Relaxed structures: V3Cr3Ge2

Films of V3Cr3Ge2 with (10-10) faces were cut to different thicknesses. Each has the bulk's composition, and bare surfaces. Indices refer to the conventional cell of the ordered crystal (R32). On the cubic axes of the simpler crystal in which V and Cr aren't told apart, (10-10) is of the type {211}. The in-plane lattice was held at the bulk's, and all atoms relaxed.

The (10-10) surface of V3Cr3Ge2 (R32), 3.8 Å film, relaxed in PBEsol:
16
Lattice="6.512 0 0 0 7.9859 0 0 0 15.821" pbc="T T F"
Ge 3.353 4.867 6.642
Ge 3.073 0.827 6.654
V 5.528 0.018 6.829
Cr 1.055 3.955 6.976
V 4.952 2.742 7.063
Cr 1.579 6.75 7.222
V 5.765 5.236 7.572
Cr 0.742 1.204 7.72
Cr 3.998 6.782 8.101
V 2.509 2.75 8.249
Cr 4.835 1.236 8.599
Cr 4.311 4.03 8.845
V 1.696 5.244 8.758
V 2.272 7.967 8.992
Ge 0.097 3.119 9.179
Ge 6.329 7.159 9.167

The (10-10) surface of V3Cr3Ge2 (R32), 3.8 Å film, relaxed in r2SCAN:
16
Lattice="6.5447 0 0 0 8.0311 0 0 0 15.821" pbc="T T F"
Ge 3.101 0.835 6.672
Ge 3.369 4.886 6.656
V 5.568 0.032 6.817
Cr 1.043 3.993 6.958
V 4.955 2.762 7.06
Cr 1.612 6.8 7.206
V 5.801 5.268 7.558
Cr 0.731 1.217 7.706
Cr 4.003 6.814 8.115
V 2.529 2.763 8.263
Cr 4.884 1.231 8.615
V 1.682 5.27 8.761
Cr 4.316 4.038 8.863
V 2.295 7.999 9.004
Ge 6.373 7.196 9.149
Ge 0.097 3.145 9.165

The (10-10) surface of V3Cr3Ge2 (R32), 5.6 Å film, spin-polarized, relaxed in PBEsol (doubtful):
24
Lattice="6.512 0 0 0 7.9859 0 0 0 17.7009" pbc="T T F"
V 5.645 0.043 6.629
Cr 0.959 3.88 6.62
Ge 3.166 0.714 6.894
Ge 3.344 4.754 6.919
V 4.915 2.686 6.977
Cr 1.553 6.723 6.969
Cr 0.642 1.267 7.492
V 5.792 5.305 7.478
V 2.464 2.699 8.372
Cr 4.094 6.714 8.396
Ge 6.507 3.32 8.832
Cr 4.807 1.331 8.85
V 1.687 5.324 8.85
Ge 6.507 7.328 8.869
Cr 4.094 3.934 9.305
V 2.464 7.949 9.329
Cr 0.642 1.395 10.209
V 5.792 5.343 10.222
Cr 1.553 3.924 10.731
V 4.915 7.962 10.724
Ge 3.166 1.948 10.807
Ge 3.344 5.894 10.782
V 5.645 2.619 11.072
Cr 0.959 6.768 11.081

The (10-10) surface of V3Cr3Ge2 (R32), 5.6 Å film, spin-polarized, relaxed in r2SCAN (doubtful):
24
Lattice="6.5447 0 0 0 8.0311 0 0 0 17.7009" pbc="T T F"
Cr 1.074 3.859 6.434
V 5.529 7.821 6.425
V 4.882 2.685 6.825
Cr 1.6 6.715 6.757
Ge 3.174 0.742 6.885
Ge 3.393 4.766 6.873
Cr 0.68 1.23 7.404
V 5.848 5.298 7.373
V 2.427 2.671 8.369
Cr 4.125 6.706 8.387
Ge 6.522 3.358 8.83
Cr 4.869 1.339 8.85
V 1.698 5.354 8.85
Ge 6.522 7.351 8.871
V 2.427 0.006 9.332
Cr 4.125 4.003 9.314
Cr 0.68 1.447 10.297
V 5.848 5.41 10.328
Ge 3.174 1.935 10.816
Ge 3.393 5.943 10.827
Cr 1.6 3.993 10.944
V 4.882 8.023 10.875
V 5.529 2.887 11.276
Cr 1.074 6.85 11.267

The (10-10) surface of V3Cr3Ge2 (R32), 7.5 Å film, relaxed in PBEsol:
32
Lattice="6.512 0 0 0 7.9859 0 0 0 19.5807" pbc="T T F"
V 5.625 0.008 6.706
Ge 3.17 0.764 6.816
Cr 0.962 3.962 6.834
Ge 3.348 4.81 6.861
V 4.942 2.71 7.02
Cr 1.577 6.804 7.106
Cr 0.672 1.212 7.532
V 5.829 5.243 7.481
V 2.398 2.72 8.28
Cr 4.117 6.734 8.311
Cr 4.873 1.321 8.741
V 1.61 5.299 8.765
Ge 6.482 3.264 8.99
Ge 6.504 7.288 8.986
V 2.441 0.006 9.26
Cr 4.057 4.004 9.276
Cr 0.801 1.32 10.305
V 5.697 5.318 10.321
Ge 3.226 2.06 10.59
Ge 3.248 6.022 10.595
V 4.866 0.025 10.816
Cr 1.617 4.003 10.84
V 5.654 2.604 11.301
Cr 0.861 6.575 11.27
Cr 3.928 4.112 12.049
V 2.573 0.081 12.099
Cr 4.833 6.506 12.475
V 1.686 2.614 12.561
Ge 0.092 0.514 12.72
Cr 4.218 1.362 12.747
Ge 6.426 4.56 12.765
V 2.369 5.316 12.874

The (10-10) surface of V3Cr3Ge2 (R32), 7.5 Å film, relaxed in r2SCAN:
32
Lattice="6.5447 0 0 0 8.0311 0 0 0 19.5807" pbc="T T F"
V 5.615 8.028 6.705
Ge 3.175 0.792 6.793
Cr 1.006 3.979 6.829
Ge 3.379 4.854 6.839
V 4.967 2.733 7
Cr 1.582 6.871 7.091
Cr 0.672 1.214 7.528
V 5.851 5.272 7.48
V 2.417 2.732 8.284
Cr 4.133 6.77 8.309
Cr 4.906 1.334 8.723
V 1.611 5.33 8.74
Ge 6.525 3.283 8.981
Ge 6.53 7.328 8.99
V 2.449 0.006 9.245
Cr 4.085 4.021 9.259
Cr 0.812 1.333 10.321
V 5.721 5.348 10.336
Ge 3.253 2.071 10.599
Ge 3.258 6.057 10.59
V 4.883 0.024 10.841
Cr 1.634 4.021 10.857
V 5.69 2.622 11.297
Cr 0.86 6.615 11.272
V 2.579 0.082 12.101
Cr 3.944 4.14 12.053
Cr 4.854 6.514 12.489
V 1.695 2.622 12.581
Ge 0.107 0.5 12.742
Cr 4.278 1.375 12.752
Ge 6.447 4.562 12.787
V 2.343 5.357 12.875

The (10-10) surface of V3Cr3Ge2 (R32), 9.4 Å film, relaxed in PBEsol:
40
Lattice="6.512 0 0 0 7.9859 0 0 0 21.4606" pbc="T T F"
V 5.665 0.058 6.666
Cr 0.927 4.002 6.779
Ge 3.196 0.759 6.859
Ge 3.344 4.782 6.885
V 4.971 2.709 6.973
Cr 1.583 6.776 7.081
V 5.85 5.258 7.429
Cr 0.666 1.229 7.5
V 2.425 2.736 8.311
Cr 4.075 6.741 8.346
Cr 4.844 1.368 8.809
V 1.645 5.343 8.806
Ge 6.495 3.3 8.934
Ge 6.492 7.314 8.931
Cr 4.035 3.992 9.306
V 2.463 7.981 9.285
Cr 0.805 1.334 10.243
V 5.667 5.33 10.238
V 4.835 0 10.73
Ge 3.236 2.009 10.716
Cr 1.657 3.993 10.73
Ge 3.236 5.977 10.745
V 5.667 2.656 11.223
Cr 0.805 6.652 11.218
V 2.463 0.005 12.176
Cr 4.035 3.994 12.155
Ge 6.492 0.672 12.529
Ge 6.495 4.686 12.527
V 1.645 2.643 12.655
Cr 4.844 6.618 12.652
Cr 4.075 1.245 13.115
V 2.425 5.249 13.15
V 5.85 2.728 14.032
Cr 0.666 6.756 13.961
Cr 1.583 1.21 14.38
V 4.971 5.277 14.488
Ge 3.344 3.204 14.576
Ge 3.196 7.227 14.601
Cr 0.927 3.984 14.681
V 5.665 7.928 14.794

The (10-10) surface of V3Cr3Ge2 (R32), 9.4 Å film, relaxed in r2SCAN:
40
Lattice="6.5447 0 0 0 8.0311 0 0 0 21.4606" pbc="T T F"
V 5.65 0.039 6.66
Ge 3.2 0.791 6.835
Cr 0.97 4.007 6.77
V 5.011 2.726 6.948
Ge 3.378 4.812 6.87
Cr 1.593 6.85 7.064
V 5.87 5.286 7.435
Cr 0.668 1.237 7.502
V 2.439 2.752 8.309
Cr 4.089 6.784 8.329
Cr 4.875 1.38 8.794
V 1.643 5.368 8.776
Ge 6.532 3.321 8.925
Ge 6.522 7.356 8.926
Cr 4.06 4.01 9.3
V 2.472 8.029 9.272
Cr 0.807 1.347 10.244
V 5.699 5.364 10.24
V 4.853 0 10.73
Ge 3.251 2.016 10.724
Cr 1.674 4.016 10.73
Ge 3.251 6.015 10.737
V 5.699 2.667 11.22
Cr 0.807 6.684 11.216
V 2.472 0.003 12.189
Cr 4.06 4.021 12.16
Ge 6.522 0.675 12.534
Ge 6.532 4.71 12.535
V 1.643 2.663 12.685
Cr 4.875 6.652 12.666
Cr 4.089 1.247 13.131
V 2.439 5.28 13.152
V 5.87 2.745 14.026
Cr 0.668 6.794 13.959
Cr 1.593 1.181 14.397
V 5.011 5.305 14.512
Ge 3.378 3.219 14.591
Ge 3.2 7.24 14.626
Cr 0.97 4.024 14.69
V 5.65 7.993 14.801
